Relaxed surfaces of Y4C5 (Pbam)

Miller indices refer to the conventional cell with roughly a = 6.6 Å, b = 12.0 Å, c = 3.7 Å. A slab's termination, or an adsorbate's site, needn't be the most stable one. Unless it was free, the lattice is the bulk crystal's, which may come from another functional.

A (110) slab with O added as an adsorbate (40 C, 1 O and 32 Y atoms), relaxed in RPBE with the first 36 atoms held:
73
Lattice="7.4107 0 0 0 13.7671 0 0 0 26.3192" pbc="T T F"
C 1.853 12.1 6.708
C 5.558 12.1 6.708
C 1.853 13.376 6.767
C 5.558 13.376 6.767
Y 0 4.973 7.364
Y 3.705 4.973 7.364
Y 1.853 9.711 7.426
Y 5.558 9.711 7.426
C 1.853 7.303 7.774
C 5.558 7.303 7.774
Y 1.853 1.888 7.854
Y 5.558 1.888 7.854
C 1.853 6.118 8.396
C 5.558 6.118 8.396
Y 0 12.511 8.478
Y 3.705 12.511 8.478
C 0 3.232 8.913
C 3.705 3.232 8.913
C 0 10.126 8.955
C 3.705 10.126 8.955
Y 0 7.67 9.547
Y 3.705 7.67 9.547
C 1.853 0.284 9.588
C 5.558 0.284 9.588
Y 1.853 4.419 10.182
Y 5.558 4.419 10.182
C 1.853 12.983 10.409
C 5.558 12.983 10.409
Y 1.853 10.436 10.686
Y 5.558 10.436 10.686
Y 0 1.46 10.759
Y 3.705 1.46 10.759
C 1.853 8.06 11.212
C 5.558 8.06 11.212
C 1.853 6.761 11.527
C 5.558 6.761 11.527
C 1.853 2.925 12.332
C 5.558 2.927 12.289
C 1.853 1.613 12.601
C 5.558 1.632 12.632
Y 3.708 8.207 13.064
Y 7.408 8.208 13.064
Y 1.852 13.022 13.134
Y 5.558 13.014 13.139
C 1.853 10.477 13.412
C 5.558 10.496 13.419
Y 1.853 5.239 13.588
Y 5.558 5.257 13.702
C 1.853 9.409 14.211
C 5.558 9.405 14.215
Y 0.006 2.004 14.278
Y 3.7 2.003 14.278
C 3.706 6.473 14.859
C 7.41 6.473 14.859
C 3.706 13.328 14.878
C 7.409 13.328 14.878
Y 3.715 10.935 15.348
Y 7.4 10.935 15.348
C 1.853 3.545 15.367
C 5.558 3.559 15.526
Y 5.558 7.824 15.921
C 1.853 2.379 16.028
Y 1.853 7.703 16.037
C 5.558 2.395 16.131
Y 1.852 13.732 16.4
Y 5.558 13.708 16.405
Y 0.159 4.809 16.55
Y 3.546 4.809 16.55
C 1.852 10.05 17.046
C 5.558 10.055 17.072
C 1.852 11.326 17.103
C 5.558 11.332 17.127
O 1.853 5.876 17.416

A (110) slab with CY4 beyond the crystal's formula (16 C and 16 Y atoms), relaxed in r2SCAN:
32
Lattice="3.6733 0 0 0 13.6593 0 0 0 24.5653" pbc="T T F"
Y 0 8.168 7.796
Y 1.837 12.641 7.878
Y 1.837 5.121 8.262
C 1.837 10.364 8.264
C 1.837 9.186 8.905
Y 0 1.832 9.078
C 0 6.35 9.319
C 0 13.156 9.372
C 1.837 3.428 9.836
Y 0 10.693 10.03
Y 1.837 7.527 10.61
C 1.837 2.351 10.704
Y 0 4.519 11.08
Y 1.837 13.484 11.15
C 1.837 11.129 11.699
C 1.837 9.811 11.854
C 1.837 6.094 12.712
C 1.837 4.777 12.867
Y 1.837 2.421 13.416
Y 0 11.387 13.485
C 1.837 13.555 13.861
Y 1.837 8.379 13.956
Y 0 5.213 14.535
C 1.837 12.478 14.729
C 0 2.75 15.193
C 0 9.556 15.247
Y 0 0.415 15.488
C 1.837 6.72 15.66
C 1.837 5.542 16.301
Y 1.837 10.785 16.303
Y 1.837 3.264 16.688
Y 0 7.737 16.769

A (110) slab with Y8 beyond the crystal's formula (50 C and 48 Y atoms), relaxed in r2SCAN:
98
Lattice="3.6733 0 0 0 27.3186 0 0 0 30.3388" pbc="T T F"
Y 0 8.113 7.679
Y 1.837 12.715 7.831
Y 0 22.132 7.85
C 1.837 10.395 8.147
Y 1.837 25.758 8.082
Y 1.837 5.05 8.166
Y 1.837 18.985 8.359
C 1.837 9.197 8.747
C 1.837 23.359 8.718
Y 0 1.625 8.982
Y 0 15.608 9.093
C 0 6.296 9.188
C 0 13.237 9.331
C 0 20.265 9.431
C 0 26.596 9.4
C 1.837 3.302 9.693
C 1.837 17.214 9.849
Y 0 10.697 9.899
Y 0 24.266 10.316
Y 1.837 7.484 10.483
C 1.837 2.239 10.568
C 1.837 16.13 10.707
Y 1.837 21.331 10.726
Y 0 4.417 10.985
Y 1.837 13.505 11.086
Y 0 18.303 11.156
Y 1.837 27.103 11.181
C 1.837 11.105 11.569
C 1.837 9.781 11.689
C 1.837 24.835 11.797
C 1.837 23.553 12.204
C 1.837 5.921 12.474
C 1.837 19.738 12.704
C 1.837 4.645 12.842
C 1.837 18.447 12.992
Y 0 11.292 13.344
Y 1.837 2.327 13.524
Y 1.837 16.075 13.495
Y 0 24.95 13.612
Y 1.837 8.289 13.838
C 1.837 13.58 13.767
C 1.837 27.124 13.923
Y 1.837 22.009 14.146
Y 0 5.064 14.51
C 1.837 12.473 14.498
Y 0 18.762 14.704
C 1.837 26.135 14.803
C 0 9.535 14.963
C 0 2.714 15.169
C 0 16.373 15.169
C 0 23.211 15.376
C 1.837 6.612 15.536
Y 0 13.984 15.634
Y 0 0.363 15.829
C 1.837 20.273 15.84
Y 1.837 10.737 16.193
C 1.837 5.622 16.416
Y 1.837 24.457 16.501
C 1.837 19.166 16.572
Y 0 7.796 16.726
Y 1.837 3.101 16.815
Y 1.837 16.671 16.844
Y 0 21.454 16.995
C 1.837 14.299 17.347
C 1.837 0.782 17.497
C 1.837 13.008 17.635
C 1.837 26.825 17.864
C 1.837 9.193 18.135
C 1.837 7.911 18.542
C 1.837 22.965 18.65
C 1.837 21.642 18.769
Y 1.837 5.643 19.158
Y 0 14.443 19.183
Y 1.837 19.241 19.253
Y 0 1.01 19.354
Y 1.837 11.415 19.613
C 1.837 16.616 19.632
C 1.837 3.189 19.77
Y 1.837 25.262 19.856
Y 0 8.48 20.023
Y 0 22.049 20.44
C 1.837 15.532 20.49
C 1.837 2.126 20.645
C 0 6.151 20.939
C 0 12.481 20.908
C 0 19.509 21.007
Y 0 17.138 21.246
C 0 26.45 21.151
Y 0 3.802 21.357
C 1.837 9.387 21.621
C 1.837 23.549 21.592
Y 1.837 13.761 21.98
Y 1.837 0.378 22.173
C 1.837 22.351 22.192
Y 1.837 6.988 22.257
Y 0 10.614 22.489
Y 1.837 20.031 22.507
Y 0 24.633 22.66

A (110) slab with C4Y8 beyond the crystal's formula (24 C and 24 Y atoms), relaxed in r2SCAN:
48
Lattice="3.6733 0 0 0 13.6593 0 0 0 30.3388" pbc="T T F"
Y 0 8.482 7.725
Y 1.837 12.18 7.986
Y 1.837 5.275 8.227
C 1.837 9.733 8.567
Y 0 1.748 8.944
C 0 6.558 9.266
C 0 13.026 9.302
C 1.837 3.437 9.662
Y 0 10.633 10.174
C 1.837 2.352 10.515
Y 1.837 7.618 10.592
Y 0 4.531 11.011
Y 1.837 13.496 11.083
C 1.837 11.209 11.663
C 1.837 9.918 12.047
C 1.837 5.972 12.465
C 1.837 4.703 12.876
Y 1.837 2.374 13.506
Y 0 11.302 13.479
C 1.837 13.49 13.817
Y 1.837 8.343 13.981
Y 0 5.08 14.549
C 1.837 12.503 14.692
C 0 2.714 15.169
C 0 9.543 15.169
C 1.837 6.584 15.647
Y 0 0.348 15.79
Y 1.837 10.744 16.358
C 1.837 5.597 16.522
Y 1.837 3.054 16.833
Y 0 7.784 16.859
C 1.837 0.724 17.463
C 1.837 13.115 17.874
C 1.837 9.168 18.292
C 1.837 7.878 18.676
Y 0 0.896 19.328
Y 1.837 5.591 19.256
Y 1.837 11.469 19.747
C 1.837 3.076 19.824
Y 0 8.454 20.165
C 1.837 1.991 20.677
C 0 6.061 21.037
C 0 12.529 21.073
Y 0 3.679 21.395
C 1.837 9.354 21.772
Y 1.837 0.153 22.112
Y 1.837 6.907 22.352
Y 0 10.605 22.614

A (110) slab with CY6 beyond the crystal's formula (36 C and 34 Y atoms), relaxed in r2SCAN:
70
Lattice="3.6733 0 0 0 27.3186 0 0 0 29.1284" pbc="T T F"
Y 0 26.515 8.119
C 1.837 25.602 9.419
C 1.837 27.011 9.503
Y 0 18.631 10.03
Y 0 4.937 10.089
Y 1.837 23.298 10.129
Y 1.837 9.462 10.157
Y 1.837 1.859 10.526
C 1.837 7.18 10.539
Y 1.837 15.605 10.525
C 1.837 20.867 10.466
C 1.837 19.702 11.112
C 1.837 6.001 11.175
Y 0 26.033 11.226
Y 0 12.311 11.361
C 0 16.84 11.577
C 0 3.171 11.656
C 0 9.975 11.657
C 0 23.634 11.733
C 1.837 13.91 12.109
Y 0 21.213 12.237
C 1.837 0.244 12.275
Y 0 7.514 12.306
Y 1.837 4.358 12.9
Y 1.837 18.028 12.855
C 1.837 12.838 12.984
C 1.837 26.489 13.062
Y 0 1.43 13.428
Y 1.837 10.301 13.431
Y 0 15.015 13.352
Y 1.837 23.967 13.375
C 1.837 21.598 13.931
C 1.837 7.949 13.979
C 1.837 20.283 14.099
C 1.837 6.637 14.163
C 1.837 2.92 15.029
C 1.837 16.566 14.965
C 1.837 15.254 15.149
C 1.837 1.604 15.198
Y 1.837 12.901 15.697
Y 0 21.773 15.701
Y 0 8.188 15.777
Y 1.837 26.555 15.753
C 1.837 10.364 16.144
C 1.837 24.032 16.066
Y 1.837 18.844 16.229
Y 1.837 5.174 16.274
Y 0 15.689 16.822
Y 0 1.99 16.892
C 1.837 22.958 16.853
C 1.837 9.293 17.019
C 0 26.888 17.395
C 0 13.228 17.472
C 0 20.032 17.472
C 0 6.363 17.551
Y 0 10.891 17.767
Y 0 24.489 17.902
C 1.837 3.501 18.017
C 1.837 17.202 17.954
Y 1.837 7.598 18.603
C 1.837 16.023 18.589
Y 1.837 21.344 18.602
C 1.837 2.336 18.662
Y 1.837 13.741 18.971
Y 0 18.266 19.04
Y 1.837 27.223 18.999
Y 0 4.571 19.099
C 1.837 23.51 19.626
C 1.837 24.919 19.709
Y 0 24.007 21.009

A (110) slab with Y8 beyond the crystal's formula (50 C and 48 Y atoms), relaxed in r2SCAN:
98
Lattice="7.3465 0 0 0 13.6593 0 0 0 30.3388" pbc="T T F"
Y 3.676 8.098 7.811
Y 7.343 8.098 7.811
Y 5.51 12.65 7.892
Y 1.837 12.654 7.905
Y 1.837 5.103 8.282
C 1.837 10.35 8.261
C 5.51 10.352 8.256
Y 5.51 5 8.355
C 1.837 9.165 8.891
C 5.51 9.169 8.883
Y 0.017 1.887 9.088
Y 3.657 1.887 9.088
C 3.704 6.298 9.343
C 7.316 6.298 9.343
C 3.69 13.177 9.41
C 7.33 13.177 9.41
C 1.837 3.423 9.826
C 5.51 3.153 9.899
Y 0.002 10.67 10.015
Y 3.672 10.67 10.015
Y 1.837 7.5 10.626
Y 5.51 7.507 10.632
C 1.837 2.407 10.781
Y 3.675 4.481 11.134
Y 7.345 4.481 11.134
Y 5.51 13.398 11.148
Y 1.837 13.487 11.16
C 1.837 11.101 11.679
C 5.51 11.096 11.672
C 5.51 9.775 11.827
C 1.837 9.787 11.85
C 1.837 6.001 12.687
C 5.51 6.023 12.738
C 5.51 4.708 12.916
C 1.837 4.711 12.963
Y 1.837 2.361 13.487
Y 3.676 11.28 13.465
Y 7.344 11.28 13.465
Y 5.51 2.368 13.571
C 1.837 13.515 13.841
C 5.51 13.532 13.835
Y 1.837 8.304 14.01
Y 5.51 8.31 13.999
Y 3.675 5.108 14.646
Y 7.345 5.108 14.646
C 1.837 12.441 14.627
C 5.51 12.451 14.622
C 0 2.714 15.169
C 3.673 2.714 15.169
C 0 9.543 15.169
C 3.673 9.543 15.169
Y 0.001 0.32 15.692
Y 3.672 0.32 15.692
C 1.837 6.636 15.717
C 5.51 6.646 15.712
Y 1.837 10.777 16.34
Y 5.51 10.783 16.328
C 1.837 5.555 16.503
C 5.51 5.572 16.498
Y 1.837 3.06 16.768
Y 5.51 3.067 16.852
Y 0.003 7.807 16.874
Y 3.671 7.807 16.874
C 1.837 0.72 17.423
C 5.51 0.717 17.376
C 1.837 13.064 17.6
C 5.51 13.086 17.651
C 1.837 9.312 18.512
C 5.51 9.3 18.489
C 1.837 7.99 18.667
C 5.51 7.986 18.66
Y 0.001 0.947 19.205
Y 3.672 0.947 19.205
Y 5.51 5.6 19.179
Y 1.837 5.689 19.191
C 5.51 3.02 19.557
Y 1.837 11.58 19.707
Y 5.51 11.587 19.713
Y 3.675 8.417 20.324
Y 7.345 8.417 20.324
C 1.837 2.274 20.439
C 5.51 2.005 20.513
C 0.017 5.91 20.929
C 3.656 5.91 20.929
C 0.031 12.789 20.995
C 3.642 12.789 20.995
Y 3.69 3.541 21.251
Y 7.33 3.541 21.251
C 5.51 9.921 21.448
C 1.837 9.918 21.455
Y 1.837 0.427 21.984
Y 5.51 0.324 22.057
C 1.837 8.735 22.083
C 5.51 8.737 22.078
Y 1.837 6.437 22.447
Y 5.51 6.433 22.433
Y 0.003 10.989 22.528
Y 3.67 10.989 22.528

A (110) slab with C4Y10 beyond the crystal's formula (34 C and 34 Y atoms), relaxed in r2SCAN:
68
Lattice="3.6733 0 0 0 27.3186 0 0 0 29.1284" pbc="T T F"
Y 0 26.194 8.023
C 1.837 25.875 9.357
Y 0 18.651 10.043
Y 0 4.932 10.055
Y 1.837 23.362 10.092
Y 1.837 9.465 10.165
Y 1.837 1.835 10.512
C 1.837 7.177 10.534
Y 1.837 15.634 10.549
C 1.837 20.933 10.47
C 1.837 19.759 11.094
C 1.837 5.99 11.153
Y 0 26.02 11.255
Y 0 12.318 11.379
C 0 3.144 11.573
C 0 16.88 11.604
C 0 9.974 11.665
C 0 23.682 11.696
C 1.837 13.926 12.123
C 1.837 0.259 12.216
Y 0 21.268 12.234
Y 0 7.497 12.296
Y 1.837 4.311 12.851
Y 1.837 18.074 12.878
C 1.837 12.851 12.993
C 1.837 26.549 13.08
Y 0 1.396 13.411
Y 1.837 10.287 13.433
Y 0 15.042 13.364
Y 1.837 23.991 13.388
C 1.837 21.643 13.897
C 1.837 7.924 13.97
C 1.837 6.612 14.162
C 1.837 20.344 14.151
C 1.837 2.859 14.977
C 1.837 16.591 14.966
C 1.837 1.56 15.231
C 1.837 15.279 15.159
Y 1.837 12.916 15.695
Y 0 21.807 15.717
Y 1.837 26.53 15.741
Y 0 8.161 15.764
C 1.837 23.972 16.048
C 1.837 10.352 16.135
Y 1.837 5.129 16.251
Y 1.837 18.892 16.278
Y 0 15.706 16.833
Y 0 1.935 16.895
C 1.837 22.944 16.913
C 1.837 9.276 17.005
C 0 26.84 17.432
C 0 6.323 17.525
C 0 13.228 17.463
C 0 20.059 17.556
Y 0 10.885 17.749
Y 0 24.501 17.873
C 1.837 3.444 18.035
C 1.837 17.213 17.975
Y 1.837 7.569 18.58
C 1.837 16.026 18.595
Y 1.837 21.368 18.617
C 1.837 2.27 18.659
Y 1.837 13.738 18.964
Y 1.837 27.159 19.037
Y 0 4.552 19.085
Y 0 18.271 19.074
C 1.837 24.646 19.771
Y 0 24.327 21.105
